Relaxed surfaces of BaHgTe2 (Pca21)

Miller indices refer to the conventional cell with roughly a = 8.5 Å, b = 8.5 Å, c = 8.5 Å. A slab's termination, or an adsorbate's site, needn't be the most stable one. Unless it was free, the lattice is the bulk crystal's, which may come from another functional.

A (010) slab (8 Ba, 8 Hg and 16 Te atoms), relaxed in r2SCAN+rVV10:
32
Lattice="8.585 0 0 0 8.3513 0 0 0 31.5358" pbc="T T F"
Te 7.311 1.204 7.841
Te 5.566 5.379 7.841
Hg 4.048 3.934 9.406
Hg 0.245 8.11 9.406
Ba 8.172 3.983 9.628
Ba 4.705 8.159 9.628
Te 2.486 2.248 10.783
Te 1.807 6.423 10.783
Te 6.693 2.457 12.293
Te 6.184 6.632 12.293
Ba 0.456 0.067 13.407
Ba 3.836 4.243 13.407
Hg 8.063 4.15 13.852
Hg 4.814 8.326 13.852
Te 3.084 1.363 15.308
Te 1.209 5.539 15.308
Te 7.376 1.363 16.228
Te 5.501 5.539 16.228
Hg 3.771 4.15 17.684
Hg 0.522 8.326 17.684
Ba 4.749 0.067 18.129
Ba 8.129 4.243 18.129
Te 2.401 2.457 19.243
Te 1.892 6.632 19.243
Te 6.778 2.248 20.753
Te 6.099 6.423 20.753
Ba 3.88 3.983 21.908
Ba 0.413 8.159 21.908
Hg 8.34 3.934 22.129
Hg 4.537 8.11 22.129
Te 3.019 1.204 23.695
Te 1.274 5.379 23.695

A (001) slab (8 Ba, 8 Hg and 16 Te atoms), relaxed in r2SCAN+rVV10 with the first 12 atoms held:
32
Lattice="8.585 0 0 0 8.3568 0 0 0 31.4261" pbc="T T F"
Ba 0.449 1.819 13.297
Ba 4.741 6.537 13.297
Hg 4.903 2.282 13.46
Hg 0.61 6.075 13.46
Te 6.259 0.706 15.175
Te 1.967 7.651 15.175
Te 1.171 3.69 16.251
Te 5.463 4.667 16.251
Ba 3.844 1.819 17.473
Ba 8.136 6.537 17.473
Hg 7.975 2.282 17.635
Hg 3.682 6.075 17.635
Te 1.396 3.757 7.828
Te 5.689 4.599 7.828
Ba 3.976 1.978 9.206
Ba 8.269 6.379 9.206
Hg 8.114 2.59 9.329
Hg 3.822 5.767 9.329
Te 6.778 0.718 10.735
Te 2.486 7.639 10.735
Te 3.131 3.68 12.035
Te 7.424 4.676 12.035
Te 6.61 0.701 19.282
Te 2.318 7.656 19.282
Te 2.807 3.553 20.384
Te 7.1 4.804 20.384
Ba 0.024 1.95 21.802
Ba 4.316 6.407 21.802
Hg 4.366 1.991 21.873
Hg 0.074 6.366 21.873
Te 5.939 0.608 23.47
Te 1.646 7.749 23.47

A (210) slab (12 Ba, 12 Hg and 24 Te atoms), relaxed in r2SCAN+rVV10 with the first 18 atoms held:
48
Lattice="8.3513 0 0 0 18.7896 0 0 0 27.5806" pbc="T T F"
Te 6.032 5.613 11.718
Te 1.857 13.588 12.044
Hg 4.317 7.635 12.205
Te 6.032 13.752 12.363
Ba 4.155 16.692 12.56
Te 2.933 1.176 12.699
Te 2.933 9.701 13.146
Hg 0.141 17.587 13.29
Ba 8.33 7.707 13.358
Ba 4.155 4.06 14.222
Hg 4.317 12.97 14.29
Te 7.109 2.067 14.435
Te 7.109 10.592 14.881
Ba 8.33 13.865 15.021
Te 1.857 16.805 15.217
Hg 0.141 4.133 15.376
Te 6.032 16.969 15.536
Te 1.857 6.155 15.862
Te 6.038 13.373 7.983
Te 5.944 2.429 8.526
Te 3.664 8.661 8.493
Hg 4.4 15.304 8.691
Ba 4.187 5.352 8.966
Te 2.778 17.243 9.398
Ba 8.311 15.282 9.744
Hg 1.489 8.019 9.947
Te 7.4 9.397 10.444
Ba 4.374 11.449 10.367
Hg 4.427 1.615 10.535
Te 7.028 18.108 11.126
Ba 8.22 2.594 11.207
Te 1.764 5.463 11.293
Hg 0.26 11.494 11.545
Hg 4.436 0.273 16.035
Te 5.939 6.304 16.288
Ba 4.044 9.174 16.374
Te 2.852 12.449 16.454
Hg 0.251 10.152 17.045
Te 3.224 2.371 17.137
Ba 0.198 0.318 17.214
Hg 5.664 3.748 17.634
Ba 4.136 15.275 17.836
Te 6.954 13.314 18.182
Ba 0.011 6.415 18.614
Hg 0.225 15.253 18.89
Te 7.839 3.106 19.088
Te 1.768 9.339 19.054
Te 1.862 17.184 19.597
